Relaxed crystal structures

BiZn6Al6Ir5O24 (P-3m1), relaxed in r2SCAN:
{"group": "P-3m1", "cell": {"a": 5.861, "c": 15.205}, "sites": [["Bi", "1a", 0, 0, 0], ["Ir", "2d", "1/3", "2/3", 0.6717], ["Ir", "3f", 0.5, 0, 0.5], ["Al", "6i", 0.8326, 0.1674, 0.1703], ["Zn", "2c", 0, 0, 0.3671], ["Zn", "2d", "1/3", "2/3", 0.0469], ["Zn", "2d", "1/3", "2/3", 0.2864], ["O", "2c", 0, 0, 0.2361], ["O", "2d", "1/3", "2/3", 0.9041], ["O", "2d", "1/3", "2/3", 0.4208], ["O", "6i", 0.1595, 0.8405, 0.1063], ["O", "6i", 0.5165, 0.4835, 0.2375], ["O", "6i", 0.8193, 0.1807, 0.417]]}

Tl2Zn3Mo6O16 (R-3m), relaxed in r2SCAN:
{"group": "R-3m", "cell": {"a": 5.78, "c": 37.476}, "sites": [["Zn", "3a", 0, 0, 0], ["Zn", "6c", 0, 0, 0.3127], ["Tl", "6c", 0, 0, 0.1834], ["Mo", "18h", 0.187, 0.813, 0.0704], ["O", "6c", 0, 0, 0.3648], ["O", "6c", 0, 0, 0.0959], ["O", "18h", 0.8468, 0.1532, 0.0385], ["O", "18h", 0.4968, 0.5032, 0.1012]]}
